Relaxed crystal structures

CaPd2Au4 (I4/mmm), relaxed in r2SCAN:
{"group": "I4/mmm", "cell": {"a": 6.931, "c": 5.4}, "sites": [["Ca", "2a", 0, 0, 0], ["Pd", "4d", 0, 0.5, 0.25], ["Au", "8h", 0.2992, 0.2992, 0]]}

LaPd2Au4 (I4/mmm), relaxed in r2SCAN:
{"group": "I4/mmm", "cell": {"a": 7.025, "c": 5.436}, "sites": [["La", "2a", 0, 0, 0], ["Pd", "4d", 0, 0.5, 0.25], ["Au", "8h", 0.3027, 0.3027, 0]]}

PrMg2Au4 (I4/mmm), relaxed in r2SCAN:
{"group": "I4/mmm", "cell": {"a": 7.061, "c": 5.604}, "sites": [["Pr", "2a", 0, 0, 0], ["Mg", "4d", 0, 0.5, 0.25], ["Au", "8h", 0.3021, 0.3021, 0]]}

Li2CaSn4 (I4/mmm), relaxed in r2SCAN:
{"group": "I4/mmm", "cell": {"a": 7.439, "c": 6.196}, "sites": [["Li", "4d", 0, 0.5, 0.25], ["Ca", "2a", 0, 0, 0], ["Sn", "8h", 0.2989, 0.2989, 0]]}
